Relaxed point defects in TiAl3 (I4/mmm)

Each is one defect in a periodic cell, named by the atoms that it adds and removes. Nearby atoms may have rearranged, and its site needn't be the most stable one. Unless it was free, the lattice is the bulk crystal's, which may come from another functional.

Os in place of one Ti atom (Al48OsTi15), relaxed in r2SCAN:
64
Lattice="7.6478 7.6478 0 0 -7.6478 8.5617 15.2957 -15.2957 17.1234" pbc="T T T"
Os 0 0 0
Al 1.884 1.884 0
Ti 3.824 3.824 0
Al 5.764 5.764 0
Al 3.818 1.908 2.13
Al 5.74 3.83 2.13
Al 0 -3.824 4.281
Al 3.824 -3.824 4.281
Ti 5.741 -1.907 4.29
Al 3.824 0 4.281
Ti 5.741 1.907 4.29
Ti 9.555 1.907 4.29
Al 3.818 -5.74 6.432
Al 5.74 -3.818 6.432
Al 7.648 -1.913 6.417
Al 5.735 0 6.417
Al 9.561 0 6.417
Al 7.648 1.913 6.417
Ti 3.829 -7.648 8.562
Ti 7.648 -7.648 8.562
Al 5.736 -5.736 8.562
Al 9.56 -5.736 8.562
Ti 7.648 -3.829 8.562
Ti 11.472 -3.824 8.562
Al 9.531 -1.884 8.562
Al 13.384 -1.912 8.562
Al 7.648 -9.558 10.701
Al 5.738 -7.648 10.701
Al 9.558 -7.648 10.701
Al 7.648 -5.738 10.701
Al 11.478 -5.74 10.692
Al 9.556 -3.818 10.692
Al 13.388 -3.83 10.692
Al 11.465 -1.908 10.692
Al 7.648 -11.472 12.843
Al 11.472 -11.472 12.843
Al 7.648 -7.648 12.836
Al 11.472 -7.648 12.843
Al 15.296 -7.648 12.849
Ti 13.389 -5.741 12.833
Ti 9.555 -9.555 12.852
Al 11.478 -13.388 14.993
Al 9.556 -11.465 14.993
Al 13.388 -11.478 14.993
Al 11.465 -9.556 14.993
Al 15.296 -9.558 14.984
Al 13.386 -7.648 14.984
Al 17.206 -7.648 14.984
Al 15.296 -5.738 14.984
Ti 11.467 -15.296 17.123
Al 13.412 -13.412 17.123
Ti 15.296 -11.467 17.123
Al 17.207 -9.56 17.123
Al 15.296 -17.209 19.268
Al 13.383 -15.296 19.268
Al 17.209 -15.296 19.268
Al 15.296 -13.383 19.268
Al 17.204 -11.478 19.253
Al 19.126 -9.556 19.253
Ti 13.389 -17.203 21.395
Ti 17.203 -17.203 21.395
Ti 17.203 -13.389 21.395
Al 17.204 -19.126 23.555
Al 19.126 -17.204 23.555

Os in place of one Al atom (Al47OsTi16), relaxed in r2SCAN:
64
Lattice="7.6478 7.6478 0 0 -7.6478 8.5617 15.2957 -15.2957 17.1234" pbc="T T T"
Al 3.871 1.912 2.124
Al 5.738 3.821 2.14
Al 7.648 5.689 2.157
Ti 1.914 -1.935 4.287
Ti 5.733 -1.889 4.287
Al 7.648 0.014 4.303
Ti 9.561 1.912 4.283
Al 1.931 -3.851 6.439
Al 5.763 -3.805 6.404
Al 3.824 -1.912 6.421
Al 7.648 -1.896 6.428
Al 9.578 0.027 6.439
Al 11.488 1.912 6.415
Al 5.75 -5.736 8.539
Ti 3.847 -3.822 8.555
Ti 7.648 -3.822 8.56
Ti 11.449 -3.822 8.555
Al 9.555 -1.895 8.576
Al 13.388 -1.929 8.576
Ti 11.495 -0.002 8.555
Al 3.824 -9.56 10.702
Al 7.648 -9.513 10.719
Al 5.738 -7.645 10.702
Al 9.557 -7.645 10.702
Al 7.648 -5.736 10.702
Al 11.425 -5.736 10.686
Al 9.557 -3.826 10.702
Al 13.398 -3.838 10.702
Al 15.296 -3.816 12.742
Ti 9.562 -9.537 12.849
Al 11.489 -7.644 12.828
Ti 13.431 -5.736 12.76
Al 11.489 -3.828 12.828
Al 9.533 -11.453 14.966
Al 13.365 -11.499 15
Al 11.472 -9.56 14.983
Al 15.296 -9.576 14.989
Al 13.411 -7.666 14.966
Al 17.181 -7.666 14.966
Al 15.296 -5.736 14.974
Al 19.103 -5.736 14.976
Al 9.546 -13.384 17.101
Al 17.203 -9.577 17.138
Al 21.036 -9.543 17.138
Ti 19.097 -7.65 17.117
Ti 15.296 -7.649 17.122
Ti 15.296 -15.248 17.206
Al 13.376 -13.384 17.224
Al 17.216 -13.384 17.224
Ti 15.296 -11.519 17.206
Al 11.472 -17.208 19.264
Al 13.398 -15.282 19.264
Al 17.194 -15.282 19.264
Os 15.296 -13.384 19.264
Al 17.194 -11.486 19.264
Al 15.296 -15.304 21.304
Ti 17.16 -13.384 21.321
Al 15.296 -19.134 21.427
Ti 13.381 -17.231 21.41
Al 19.102 -15.291 21.39
Ti 21.03 -13.384 21.406
Al 19.102 -11.476 21.39
Al 15.296 -21.032 23.553
Al 21.013 -15.269 23.562
